Relaxed point defects in Mg3HgTe4 (P-43m)

Each is one defect in a periodic cell, named by the atoms that it adds and removes. Nearby atoms may have rearranged, and its site needn't be the most stable one. Unless it was free, the lattice is the bulk crystal's, which may come from another functional.

Ge in place of one Te atom (GeHg6Mg18Te23, charge +1, atomic moments summing to 0.5 μB), relaxed in r2SCAN+rVV10:
48
Lattice="6.459 -6.459 6.459 6.459 -6.459 -6.459 6.459 12.9179 0" pbc="T T T"
Hg 6.578 -5.609 -5.625
Te 11.318 4.964 -4.874
Te 8.193 1.626 -4.803
Ge 8.732 -4.429 -4.431
Mg 5.871 -3.58 -3.582
Mg 9.725 -0.206 -3.395
Mg 12.755 3.206 -3.291
Mg 9.568 6.384 -3.288
Mg 9.822 -6.65 -3.062
Te 8.195 -2.516 -2.51
Te 11.476 -4.944 -1.66
Te 4.849 1.531 -1.75
Te 11.174 1.51 -1.7
Te 8.014 4.762 -1.693
Te 14.361 4.859 -1.7
Te 14.564 -1.579 -1.558
Te 11.042 8.022 -1.587
Te 11.314 -11.275 -1.497
Te 1.398 -1.309 -1.36
Mg 9.69 -3.441 -0.184
Mg 3.487 3.331 -0.152
Mg 9.695 3.236 -0.099
Mg 15.973 3.238 -0.125
Hg 6.623 6.608 -0.053
Mg 9.497 9.798 -0.098
Mg 16.221 -3.174 -0.004
Hg 13.039 -6.524 0.122
Hg 12.89 0.081 0.064
Hg 12.807 6.488 0.059
Hg 6.11 0.369 0.431
Te 11.076 -8.049 1.512
Te 11.178 -1.729 1.492
Te 5.059 4.81 1.547
Te 8.07 -4.811 1.6
Te 4.806 -1.751 1.623
Te 8.214 1.637 1.665
Te 14.48 1.741 1.704
Te 11.209 4.8 1.654
Te 8.146 8.159 1.717
Mg 12.885 -3.248 3.112
Mg 9.755 -0.09 3.239
Mg 9.509 -6.551 3.271
Mg 6.454 -3.302 3.291
Mg 6.587 3.254 3.273
Mg 9.731 6.482 3.313
Mg 12.926 3.406 3.374
Te 8.121 -1.696 4.84
Te 11.291 1.638 4.805

Ge in place of one Te atom (GeHg6Mg18Te23, charge +3, atomic moments summing to 0.4 μB), loosely relaxed in r2SCAN+rVV10:
48
Lattice="6.459 -6.459 6.459 6.459 -6.459 -6.459 6.459 12.9179 0" pbc="T T T"
Te 11.293 -1.622 -4.832
Te 11.218 4.78 -4.799
Ge 9.517 -3.356 -3.453
Mg 12.894 3.188 -3.275
Mg 9.611 6.45 -3.273
Mg 9.686 0.105 -3.248
Mg 6.216 -3.055 -3.066
Mg 9.913 -6.742 -2.987
Te 4.722 1.574 -1.682
Te 17.652 1.674 -1.703
Te 8.089 4.725 -1.696
Te 14.463 4.806 -1.659
Te 11.247 8.024 -1.668
Te 11.319 -4.804 -1.631
Te 8.099 -1.61 -1.647
Te 14.559 -1.642 -1.646
Te 11.285 1.635 -1.649
Hg 6.616 6.634 -0.34
Mg 3.307 3.352 -0.156
Mg 16.08 -3.242 0.013
Hg 12.891 -0.041 -0.043
Mg 9.712 3.222 -0.031
Mg 16.01 3.163 -0.028
Hg 12.834 6.408 0.035
Mg 9.624 9.589 -0.031
Hg 13.012 -6.609 0.135
Mg 9.67 -3.241 0.057
Hg 6.264 0.189 0.175
Te 11.178 -8.15 1.572
Te 8.061 -4.861 1.579
Te 14.492 -4.814 1.642
Te 4.781 -1.715 1.576
Te 11.262 -1.655 1.62
Te 8.143 1.606 1.607
Te 14.482 1.589 1.619
Te 11.229 4.795 1.65
Te 8.029 8.049 1.606
Mg 9.591 -6.502 3.164
Mg 6.445 -3.305 3.159
Mg 12.832 -3.255 3.217
Mg 9.667 -0.073 3.207
Mg 6.567 3.223 3.203
Mg 12.864 3.174 3.182
Mg 9.629 6.442 3.18
Te 8.018 -1.686 4.769
Te 11.158 1.646 4.781
Te 14.545 4.744 4.774
Hg 12.462 6.046 6.021

Ge in place of one Te atom (GeHg12Mg36Te47, charge -2), relaxed in r2SCAN+rVV10:
96
Lattice="6.459 12.9179 6.459 6.459 6.459 -12.9179 -6.459 12.9179 -6.459" pbc="T T T"
Ge 1.955 21.321 -17.411
Mg 3.202 25.769 -16.17
Te 1.632 17.672 -14.578
Hg -0.012 19.4 -13.064
Mg 3.209 22.586 -12.976
Hg 0.005 12.938 -12.936
Mg 3.235 16.129 -12.928
Te 4.769 11.245 -11.273
Te 8.074 14.513 -11.3
Te 1.648 14.555 -11.273
Te -1.63 17.743 -11.334
Te 4.837 17.725 -11.303
Te 1.624 20.994 -11.318
Te 4.81 24.18 -11.318
Mg 6.499 9.574 -9.791
Mg 3.205 12.886 -9.681
Mg 6.441 16.11 -9.706
Mg -0.013 16.159 -9.718
Mg 3.216 19.343 -9.731
Mg 6.447 22.605 -9.708
Mg 3.221 25.798 -9.703
Mg 6.383 29.095 -9.738
Te -1.689 14.574 -8.18
Te 4.736 8.111 -8.14
Te 1.584 11.283 -8.09
Te 8.038 11.274 -8.098
Te 4.792 14.545 -8.099
Te 1.617 17.747 -8.109
Te 8.087 17.693 -8.112
Te 4.809 20.992 -8.135
Te 1.609 24.184 -8.112
Te 8.088 24.184 -8.108
Te 4.79 27.462 -8.118
Hg -0.011 6.475 -6.459
Mg 3.195 9.698 -6.468
Hg -0.15 12.943 -6.476
Mg 3.187 16.133 -6.475
Hg 6.495 19.385 -6.47
Mg 3.241 22.606 -6.499
Mg 9.724 22.558 -6.524
Hg 6.514 12.954 -6.448
Mg -3.336 16.032 -6.406
Mg 9.723 16.17 -6.431
Hg 0.009 19.414 -6.403
Hg -5.955 13.445 -5.984
Te -1.642 17.736 -4.879
Te 4.805 17.723 -4.852
Te 11.341 17.791 -4.92
Te 4.825 24.184 -4.85
Te 1.642 8.094 -4.807
Te -1.664 11.213 -4.833
Te 4.807 11.286 -4.841
Te 1.599 14.534 -4.836
Te 8.111 14.59 -4.782
Te 8.121 21.001 -4.823
Te 1.676 21.051 -4.806
Mg -3.352 12.922 -3.354
Mg 3.236 6.425 -3.251
Mg 6.443 9.675 -3.271
Mg -0.061 16.127 -3.253
Mg 9.721 19.281 -3.279
Mg 6.462 22.587 -3.253
Mg -0.014 9.672 -3.222
Mg 3.185 12.884 -3.243
Mg 6.42 16.148 -3.217
Mg 3.214 19.338 -3.241
Mg 0.023 22.63 -3.197
Mg 3.185 25.74 -3.206
Te 1.646 4.784 -1.688
Te 4.819 8.087 -1.666
Te -1.671 14.5 -1.672
Te 4.781 14.533 -1.652
Te 1.601 17.719 -1.652
Te -1.684 21.011 -1.683
Te 4.802 20.997 -1.672
Te -1.647 8.063 -1.646
Te 1.614 11.266 -1.622
Te 8.078 17.723 -1.636
Te 1.548 24.248 -1.587
Mg 3.181 22.63 -0.08
Hg -0.013 6.341 -0.015
Mg 3.21 9.65 -0.017
Hg 6.446 12.927 0.035
Hg 0.01 13.025 0.012
Mg 3.207 16.144 -0.013
Mg 9.667 16.125 0.005
Hg -0.014 19.437 -0.016
Te 4.803 11.236 1.627
Te 4.808 17.725 1.622
Te 1.637 21.032 1.635
Te 8.093 14.54 1.664
Te 1.692 14.551 1.693
Mg 3.212 19.367 3.208
Mg 3.285 12.896 3.286
Mg 6.392 16.103 3.262
Te 4.879 14.47 4.875

Ge in place of one Te atom (GeHg12Mg36Te47, charge -1, atomic moments summing to 0.4 μB), relaxed in r2SCAN+rVV10:
96
Lattice="6.459 12.9179 6.459 6.459 6.459 -12.9179 -6.459 12.9179 -6.459" pbc="T T T"
Hg 0.293 19.768 -18.996
Ge 1.653 21.253 -17.483
Te 1.67 17.822 -14.683
Te 4.789 27.464 -14.582
Mg 3.198 16.196 -13
Hg -0.001 19.365 -12.981
Mg 3.201 22.605 -12.947
Hg 6.447 25.861 -12.921
Te 4.744 11.3 -11.312
Te 1.627 14.599 -11.325
Te -1.645 17.734 -11.303
Te 4.801 17.729 -11.308
Te 1.626 21.003 -11.295
Te 8.103 21.007 -11.267
Te 4.805 24.185 -11.299
Te 8.095 27.487 -11.277
Mg 6.375 9.701 -9.703
Mg 3.194 12.941 -9.723
Mg 9.661 12.88 -9.691
Mg -0.017 16.144 -9.706
Mg 6.438 16.132 -9.716
Mg 3.214 19.362 -9.709
Mg 9.702 19.372 -9.669
Mg 6.442 22.598 -9.703
Mg 3.224 25.83 -9.702
Mg 9.672 25.823 -9.703
Mg 6.42 29.12 -9.737
Te 4.749 8.086 -8.094
Te 1.656 11.253 -8.119
Te 8.046 11.287 -8.087
Te -1.63 14.508 -8.141
Te 4.793 14.559 -8.112
Te 1.622 17.733 -8.106
Te 8.073 17.714 -8.12
Te 11.287 20.945 -8.069
Te 4.795 21.007 -8.115
Te 1.625 24.188 -8.112
Te 8.075 24.187 -8.112
Te 4.81 27.488 -8.127
Hg 0.022 12.894 -6.485
Mg 3.219 16.147 -6.468
Mg 9.698 16.166 -6.455
Hg 6.464 19.378 -6.473
Mg 3.214 22.599 -6.464
Mg 9.693 22.566 -6.512
Hg 6.437 25.839 -6.477
Mg 3.201 9.659 -6.43
Hg 6.461 12.939 -6.45
Hg -0.011 19.377 -6.444
Mg -3.173 15.937 -6.33
Te -1.619 11.237 -4.87
Te 11.295 17.774 -4.896
Te 1.636 8.05 -4.778
Te 4.805 11.273 -4.821
Te 1.64 14.55 -4.822
Te 8.097 14.578 -4.806
Te -1.634 17.717 -4.814
Te 4.805 17.737 -4.83
Te 1.63 21.022 -4.807
Te 8.095 21.01 -4.824
Te 4.807 24.189 -4.83
Mg -3.176 13.034 -3.44
Mg 9.696 19.323 -3.269
Mg 3.2 6.372 -3.183
Mg -0.012 9.67 -3.237
Mg 6.443 9.67 -3.241
Mg 3.22 12.901 -3.227
Mg 6.442 16.149 -3.229
Mg 0.015 16.151 -3.219
Mg 3.221 19.373 -3.23
Mg 0.002 22.632 -3.199
Mg 6.446 22.594 -3.242
Mg 3.17 25.758 -3.198
Te -1.651 8.083 -1.653
Te 4.798 8.076 -1.655
Te -1.647 14.564 -1.661
Te 1.623 11.265 -1.642
Te 4.805 14.55 -1.642
Te 1.648 17.736 -1.622
Te 8.08 17.731 -1.639
Te 4.802 21.017 -1.646
Te 1.536 24.245 -1.585
Te 1.681 4.687 -1.549
Mg 3.168 22.638 -0.061
Hg 0.004 6.405 -0.03
Mg 3.216 9.669 -0.007
Hg -0.011 12.946 -0.012
Hg 6.458 12.917 0.014
Mg 3.235 16.142 0.02
Mg 9.672 16.131 -0.005
Hg 6.437 19.372 -0.002
Te 1.626 8.073 1.627
Te 4.803 11.26 1.624
Te 8.1 14.548 1.657
Te 4.833 17.717 1.663
Mg 6.43 16.094 3.289

P in place of one Te atom (Hg6Mg18PTe23, charge +1), relaxed in r2SCAN+rVV10:
48
Lattice="6.459 -6.459 6.459 6.459 -6.459 -6.459 6.459 12.9179 0" pbc="T T T"
Te 11.228 4.803 -4.761
Te 8.114 1.559 -4.688
P 8.378 -4.145 -4.145
Mg 6.076 -3.488 -3.494
Mg 9.858 -0.128 -3.338
Mg 12.905 3.193 -3.21
Mg 9.608 6.498 -3.238
Mg 9.569 -6.136 -3.128
Te 8.384 -2.312 -2.3
Te 11.234 -11.168 -1.669
Te 8.053 -8.023 -1.713
Te 8.107 4.768 -1.709
Te 11.534 -4.914 -1.599
Te 14.657 -1.626 -1.593
Te 11.263 1.579 -1.642
Te 4.655 1.73 -1.565
Te 11.162 8.064 -1.57
Mg 9.811 -3.391 -0.102
Hg 6.58 6.536 -0.148
Mg 3.215 -3.159 0.035
Hg 12.922 -0.048 -0.019
Mg 9.705 3.232 -0.046
Mg 16.043 3.323 -0.028
Hg 12.899 6.417 0.006
Hg 13.069 -6.569 0.078
Mg 16.1 -3.312 0.079
Mg 3.165 3.292 0.334
Hg 6.051 0.409 0.405
Te 11.153 -8.016 1.615
Te 8.037 -4.742 1.575
Te 11.255 -1.701 1.582
Te 14.527 1.657 1.592
Te 5.101 4.848 1.562
Te 11.239 4.825 1.645
Te 8.094 8.147 1.62
Te 8.208 1.601 1.654
Te 4.661 -1.541 1.778
Mg 9.599 -6.356 3.208
Mg 12.856 -3.266 3.246
Mg 6.477 -3.134 3.218
Mg 12.889 3.211 3.191
Mg 9.664 6.506 3.2
Mg 9.736 -0.099 3.269
Mg 6.586 3.246 3.269
Te 8.093 -8.089 4.781
Te 11.254 1.655 4.812
Te 8.178 -1.73 4.886
Hg 12.479 6.111 6.085

P in place of one Te atom (Hg6Mg18PTe23, charge +3), relaxed in r2SCAN+rVV10:
48
Lattice="6.459 -6.459 6.459 6.459 -6.459 -6.459 6.459 12.9179 0" pbc="T T T"
Te 11.225 4.812 -4.784
Te 10.998 -2.236 -4.61
Te 8.2 1.579 -4.603
P 8.982 -3.642 -3.843
Mg 6.229 -3.185 -3.399
Mg 12.954 3.273 -3.27
Mg 6.423 3.203 -3.194
Mg 9.656 6.51 -3.247
Mg 9.805 -0.067 -3.132
Mg 9.793 -6.084 -2.984
Te 8.306 -2.146 -1.855
Te 8.093 -7.931 -1.773
Te 4.843 -4.81 -1.68
Te 14.639 -1.649 -1.655
Te 4.715 1.573 -1.678
Te 11.405 1.596 -1.668
Te 17.654 1.718 -1.699
Te 8.12 4.768 -1.667
Te 11.611 -4.882 -1.362
Hg 6.811 6.842 -0.422
Mg 3.056 3.252 -0.266
Mg 9.797 3.219 -0.09
Mg 16.001 3.294 -0.105
Mg 3.257 -3.193 -0.042
Hg 13.026 -0.033 -0.007
Hg 12.926 6.445 -0.017
Mg 16.078 -3.265 0.089
Mg 9.883 -3.413 0.168
Hg 13.119 -6.562 0.31
Hg 6.089 0.357 0.399
Te 11.13 -8.068 1.561
Te 8.005 -4.775 1.65
Te 11.361 -1.639 1.642
Te 8.248 1.574 1.559
Te 14.556 1.67 1.612
Te 11.272 4.832 1.582
Te 8.134 8.139 1.618
Te 4.59 -1.498 1.734
Mg 12.842 3.193 3.147
Mg 9.535 -6.474 3.182
Mg 6.352 -3.155 3.154
Mg 9.735 -0.106 3.223
Mg 9.695 6.445 3.161
Mg 6.69 3.019 3.362
Te 7.967 -1.585 4.755
Te 11.175 1.658 4.811
Te 14.507 4.753 4.773
Hg 12.449 6.081 6.03

P in place of one Te atom (Hg6Mg18PTe23, charge +2, atomic moments summing to 0.5 μB), relaxed in r2SCAN+rVV10:
48
Lattice="6.459 -6.459 6.459 6.459 -6.459 -6.459 6.459 12.9179 0" pbc="T T T"
Te 11.271 4.834 -4.809
Te 8.127 1.618 -4.73
Te 10.679 -2.293 -4.415
P 8.865 -4.005 -4.24
Mg 6.609 -3.111 -3.259
Mg 12.956 3.262 -3.251
Mg 9.74 6.561 -3.26
Mg 9.775 -6.185 -3.156
Mg 12.952 -3.445 -3.054
Mg 9.575 0.017 -3.049
Te 8.136 -7.986 -1.75
Te 4.928 -4.744 -1.71
Te 1.695 -1.684 -1.692
Te 14.556 -1.654 -1.679
Te 11.343 1.625 -1.674
Te 17.66 1.702 -1.692
Te 8.197 4.785 -1.712
Te 4.849 1.566 -1.638
Te 8.086 -1.632 -1.411
Te 11.387 -4.891 -1.338
Hg 6.836 6.832 -0.488
Mg 3.017 3.04 -0.289
Hg 6.479 -6.452 -0.069
Mg 3.316 -3.217 -0.006
Hg 12.959 -0.025 -0.012
Mg 9.761 3.213 -0.002
Mg 16.073 3.296 -0.036
Mg 16.083 -3.213 0.063
Hg 6.396 -0.033 0.149
Hg 13.005 -6.601 0.205
Mg 9.732 -3.253 0.152
Te 8.109 1.665 1.628
Te 14.556 1.654 1.603
Te 11.302 4.86 1.591
Te 8.119 8.123 1.602
Te 11.253 -8.179 1.682
Te 8.041 -4.825 1.671
Te 4.691 -1.556 1.728
Te 11.32 -1.593 1.684
Mg 12.905 3.244 3.148
Mg 9.691 -6.435 3.177
Mg 6.409 -3.184 3.178
Mg 12.894 -3.228 3.241
Mg 9.685 0.009 3.205
Mg 9.674 6.437 3.166
Te 8.044 -1.607 4.774
Te 11.209 1.718 4.794
Hg 12.534 6.086 5.996

P in place of one Te atom (Hg12Mg36PTe47, charge -1), relaxed in r2SCAN+rVV10:
96
Lattice="6.459 12.9179 6.459 6.459 6.459 -12.9179 -6.459 12.9179 -6.459" pbc="T T T"
P 1.737 21.112 -17.633
Mg 3.079 19.517 -16.296
Mg 3.227 25.803 -16.147
Te 1.652 17.755 -14.595
Te 4.786 21 -14.585
Te 4.802 27.476 -14.571
Hg -0.008 19.371 -12.954
Mg 3.21 16.164 -12.941
Mg 3.223 22.601 -12.941
Te 4.843 11.24 -11.264
Te 1.644 14.561 -11.27
Te 8.1 14.55 -11.272
Te -1.638 17.739 -11.281
Te 4.814 17.732 -11.283
Te 1.635 21.012 -11.28
Te 8.109 21 -11.264
Te 4.819 24.183 -11.283
Mg 6.602 9.538 -9.839
Mg -0.005 9.688 -9.685
Mg 3.245 12.888 -9.708
Mg -0.028 16.13 -9.671
Mg 6.456 16.144 -9.693
Mg 3.219 19.366 -9.691
Mg 6.464 22.601 -9.685
Mg 3.235 25.835 -9.695
Mg 6.437 29.104 -9.715
Te 4.837 8.117 -8.141
Te 8.079 11.246 -8.126
Te 1.637 11.277 -8.096
Te -1.684 14.577 -8.079
Te 4.81 14.554 -8.109
Te 1.628 17.732 -8.096
Te 8.095 17.729 -8.101
Te 4.806 21.015 -8.098
Te 1.637 24.192 -8.104
Te 8.106 24.182 -8.089
Te 4.822 27.481 -8.11
Mg 3.232 3.231 -6.461
Hg -0.002 6.46 -6.461
Mg 3.246 9.669 -6.482
Hg -0.033 12.912 -6.469
Hg 6.479 12.9 -6.487
Mg 3.223 16.139 -6.462
Hg 6.469 19.382 -6.457
Mg 9.734 22.577 -6.478
Hg 6.46 25.837 -6.464
Mg 9.726 16.181 -6.44
Hg -0.03 19.356 -6.435
Mg 3.222 22.607 -6.444
Mg -3.384 15.994 -6.311
Hg -6.129 13.234 -6.14
Te 11.339 17.794 -4.881
Te 1.646 8.101 -4.812
Te -1.677 11.299 -4.805
Te 4.819 11.274 -4.828
Te 1.634 14.553 -4.818
Te 8.107 14.561 -4.83
Te -1.669 17.704 -4.836
Te 4.813 17.736 -4.821
Te 1.625 21.02 -4.805
Te 8.108 21.022 -4.809
Te 4.815 24.203 -4.814
Mg 9.731 19.351 -3.255
Mg 3.21 6.428 -3.211
Mg -0.026 9.705 -3.248
Mg 6.45 9.679 -3.232
Mg 3.224 12.906 -3.237
Mg -0.031 16.14 -3.231
Mg 6.468 16.149 -3.234
Mg 3.219 19.374 -3.222
Mg 0.012 22.639 -3.191
Mg 3.205 25.812 -3.189
Te 1.653 4.778 -1.616
Te -1.645 8.1 -1.643
Te 4.806 8.093 -1.643
Te 1.633 11.27 -1.642
Te 4.816 14.557 -1.65
Te 1.632 17.721 -1.638
Te 8.104 17.744 -1.645
Te 4.805 21.021 -1.637
Te 1.579 24.25 -1.582
Hg -0.006 6.434 -0.008
Mg 3.223 9.684 0.003
Hg -0.02 12.938 -0.02
Hg 6.462 12.923 0.008
Mg 3.23 16.142 0.01
Hg -0.003 19.387 -0.004
Mg 3.203 22.644 -0.018
Te 4.816 11.273 1.637
Te 8.107 14.563 1.65
Te 4.831 17.725 1.645
Te 1.648 21.019 1.649
Mg 3.232 19.366 3.231
Mg 3.266 12.929 3.268
Mg 6.437 16.119 3.274
Te 4.875 14.493 4.876

P in place of one Te atom (Hg12Mg36PTe47, atomic moments summing to 0.6 μB), loosely relaxed in r2SCAN+rVV10:
96
Lattice="6.459 12.9179 6.459 6.459 6.459 -12.9179 -6.459 12.9179 -6.459" pbc="T T T"
P 1.699 21.074 -17.617
Mg -0.003 16.186 -16.174
Mg 3.231 12.911 -16.142
Te 1.654 17.775 -14.605
Te 4.81 27.475 -14.563
Mg 3.214 16.173 -12.949
Hg 0.006 19.375 -12.95
Mg 3.223 22.605 -12.934
Hg 6.457 25.842 -12.916
Te 4.83 11.261 -11.279
Te 1.633 14.575 -11.278
Te -1.634 17.741 -11.281
Te 4.807 17.742 -11.287
Te 1.633 21.015 -11.278
Te 8.105 21.008 -11.263
Te 4.817 24.188 -11.282
Te 8.104 27.475 -11.269
Mg 6.583 9.604 -9.842
Mg 3.258 6.462 -9.713
Mg -0.01 9.693 -9.682
Mg 3.239 12.912 -9.708
Mg 9.68 12.908 -9.682
Mg -0.029 16.137 -9.664
Mg 6.449 16.154 -9.701
Mg 3.218 19.374 -9.687
Mg 9.713 19.389 -9.655
Mg 6.456 22.602 -9.686
Mg 3.236 25.839 -9.693
Mg -3.257 12.906 -9.641
Te 4.863 8.118 -8.15
Te 1.65 11.275 -8.103
Te 8.08 11.254 -8.12
Te 4.813 14.562 -8.108
Te 1.625 17.732 -8.087
Te 8.086 17.735 -8.106
Te 4.804 21.02 -8.094
Te 1.637 24.2 -8.099
Te 8.094 24.189 -8.091
Te 4.82 27.498 -8.112
Te -1.689 14.573 -8.045
Te 11.329 20.952 -8.032
Mg 3.228 3.23 -6.452
Hg -0.002 6.458 -6.452
Mg -3.248 9.712 -6.461
Mg 3.253 9.671 -6.477
Hg 0 12.915 -6.466
Hg 6.47 12.912 -6.482
Mg 3.229 16.146 -6.455
Mg 9.708 16.176 -6.464
Hg 6.458 19.383 -6.461
Mg 9.712 22.588 -6.477
Hg 6.453 25.846 -6.466
Hg -0.023 19.366 -6.438
Mg 3.216 22.608 -6.446
Mg -3.362 16.02 -6.295
Hg -6.142 13.23 -6.161
Te 11.333 17.794 -4.882
Te 1.654 8.09 -4.808
Te -1.657 11.298 -4.813
Te 4.826 11.275 -4.824
Te 1.639 14.558 -4.815
Te 8.11 14.567 -4.828
Te -1.664 17.703 -4.812
Te 4.815 17.743 -4.818
Te 1.622 21.021 -4.793
Te 8.093 21.028 -4.815
Te 4.803 24.209 -4.808
Mg -3.318 13.051 -3.37
Mg -0.016 3.202 -3.176
Mg 3.217 6.425 -3.2
Mg -0.009 9.703 -3.239
Mg 6.455 9.681 -3.225
Mg 3.232 12.915 -3.23
Mg -0.005 16.146 -3.212
Mg 6.462 16.153 -3.234
Mg 3.223 19.376 -3.217
Mg -0.001 22.64 -3.193
Te -1.661 14.55 -1.659
Te 1.654 4.767 -1.589
Te -1.639 8.102 -1.646
Te 4.806 8.093 -1.633
Te 1.638 11.279 -1.64
Te 4.822 14.562 -1.641
Te 1.644 17.731 -1.625
Te 8.111 17.744 -1.647
Te 4.81 21.021 -1.63
Te 1.577 24.247 -1.562
Hg 0.002 6.451 -0.01
Mg 3.227 9.697 0.007
Hg -0.014 12.94 -0.015
Hg 6.462 12.925 0.009
Mg 3.235 16.144 0.018
Te 1.641 8.101 1.642
Te 4.818 11.283 1.643
Te 8.101 14.561 1.658
Te 4.837 17.724 1.658

As in place of one Te atom (AsHg6Mg18Te23, charge +1), relaxed in r2SCAN+rVV10:
48
Lattice="6.459 -6.459 6.459 6.459 -6.459 -6.459 6.459 12.9179 0" pbc="T T T"
Te 11.233 4.81 -4.758
Te 8.139 1.566 -4.692
As 8.343 -4.216 -4.221
Mg 6.036 -3.441 -3.448
Mg 9.858 -0.131 -3.326
Mg 12.902 3.195 -3.204
Mg 9.613 6.494 -3.23
Mg 9.612 -6.198 -3.101
Te 8.363 -2.287 -2.283
Te 11.223 -11.163 -1.667
Te 8.045 -8.034 -1.692
Te 8.107 4.768 -1.706
Te 11.539 -4.91 -1.588
Te 14.66 -1.635 -1.596
Te 11.269 1.575 -1.636
Te 4.682 1.717 -1.595
Te 11.147 8.065 -1.551
Mg 9.799 -3.382 -0.111
Hg 6.584 6.538 -0.139
Mg 3.195 -3.154 0.037
Hg 12.931 -0.057 -0.018
Mg 9.708 3.23 -0.048
Mg 16.035 3.314 -0.013
Hg 12.895 6.427 0.014
Hg 13.08 -6.56 0.096
Mg 16.12 -3.306 0.073
Mg 3.217 3.313 0.269
Hg 6.058 0.39 0.386
Te 11.139 -7.999 1.607
Te 8.033 -4.734 1.575
Te 11.255 -1.703 1.577
Te 8.205 1.594 1.64
Te 14.525 1.647 1.605
Te 11.237 4.825 1.646
Te 5.109 4.853 1.572
Te 8.093 8.152 1.628
Te 4.677 -1.558 1.766
Mg 9.586 -6.35 3.203
Mg 12.873 -3.261 3.227
Mg 6.478 -3.14 3.227
Mg 12.886 3.213 3.191
Mg 9.661 6.504 3.201
Mg 9.737 -0.095 3.26
Mg 6.591 3.232 3.265
Te 8.085 -8.077 4.782
Te 11.26 1.648 4.809
Te 8.173 -1.713 4.875
Hg 12.481 6.133 6.094

As in place of one Te atom (AsHg6Mg18Te23, charge +3), loosely relaxed in r2SCAN+rVV10:
48
Lattice="6.459 -6.459 6.459 6.459 -6.459 -6.459 6.459 12.9179 0" pbc="T T T"
Te 11.239 4.85 -4.766
Te 8.226 1.568 -4.583
As 9.232 -3.788 -4.217
Mg 9.909 -0.142 -3.269
Mg 9.577 6.49 -3.272
Mg 12.883 3.27 -3.201
Mg 9.918 -6.216 -3.035
Mg 5.764 -3.034 -2.925
Te 8.317 -2.292 -2.21
Te 8.09 -7.924 -1.784
Te 4.656 1.607 -1.692
Te 11.325 1.568 -1.656
Te 17.634 1.737 -1.719
Te 8.057 4.739 -1.706
Te 14.674 -1.637 -1.588
Te 11.077 7.972 -1.465
Te 11.602 -4.906 -1.353
Hg 6.745 6.761 -0.397
Mg 3.057 3.388 -0.307
Mg 9.739 3.227 -0.105
Mg 15.975 3.285 -0.102
Mg 9.795 -3.388 0.017
Hg 12.981 -0.031 -0.016
Hg 12.955 6.383 0.049
Mg 16.107 -3.263 0.128
Mg 9.524 9.691 0.074
Hg 13.132 -6.552 0.341
Hg 6.069 0.444 0.383
Te 11.117 -8.075 1.563
Te 8.001 -4.744 1.608
Te 11.303 -1.684 1.57
Te 4.65 -1.56 1.645
Te 8.239 1.596 1.574
Te 14.508 1.681 1.606
Te 11.242 4.794 1.599
Te 4.858 4.315 1.729
Te 7.986 8.063 1.697
Mg 9.504 -6.455 3.149
Mg 12.832 -3.289 3.214
Mg 6.365 -3.161 3.154
Mg 9.749 -0.102 3.17
Mg 12.816 3.18 3.184
Mg 9.682 6.436 3.167
Mg 6.737 3.03 3.433
Te 7.936 -1.507 4.699
Te 11.151 1.639 4.822
Te 14.486 4.771 4.775
Hg 12.434 6.119 6.023

As in place of one Te atom (AsHg6Mg18Te23, charge +2, atomic moments summing to 0.5 μB), relaxed in r2SCAN+rVV10:
48
Lattice="6.459 -6.459 6.459 6.459 -6.459 -6.459 6.459 12.9179 0" pbc="T T T"
Te 11.227 4.798 -4.768
Te 8.128 1.587 -4.67
As 8.638 -4.034 -4.084
Mg 6.076 -3.248 -3.329
Mg 9.884 -0.046 -3.326
Mg 9.629 6.509 -3.254
Mg 12.914 3.196 -3.236
Mg 9.685 -6.261 -3.013
Te 8.416 -2.222 -2.161
Te 11.216 -11.185 -1.674
Te 8.121 4.781 -1.715
Te 14.491 4.882 -1.69
Te 11.561 -4.883 -1.554
Te 14.652 -1.645 -1.609
Te 11.314 1.585 -1.631
Te 4.657 1.702 -1.602
Te 11.221 8.056 -1.593
Hg 6.547 6.482 -0.167
Mg 9.715 3.229 -0.079
Mg 9.845 -3.424 0.009
Hg 12.959 -0.073 -0.013
Mg 16.028 3.281 -0.031
Mg 9.623 9.694 -0.007
Hg 13.091 -6.534 0.135
Mg 16.105 -3.304 0.07
Mg 3.171 3.416 0.063
Hg 12.875 6.378 0.053
Hg 6.015 0.386 0.411
Te 11.142 -8.004 1.577
Te 8.018 -4.771 1.589
Te 11.271 -1.681 1.604
Te 8.188 1.591 1.59
Te 14.52 1.646 1.602
Te 5.038 4.791 1.585
Te 8.056 8.095 1.602
Te 4.616 -1.582 1.729
Te 11.212 4.799 1.655
Mg 9.565 -6.386 3.21
Mg 6.42 -3.169 3.179
Mg 9.721 -0.062 3.227
Mg 12.86 3.176 3.19
Mg 9.649 6.497 3.195
Mg 12.864 -3.244 3.254
Mg 6.62 3.206 3.256
Te 8.072 -1.649 4.786
Te 11.232 1.626 4.824
Te 14.529 4.796 4.762
Hg 12.454 6.079 6.052
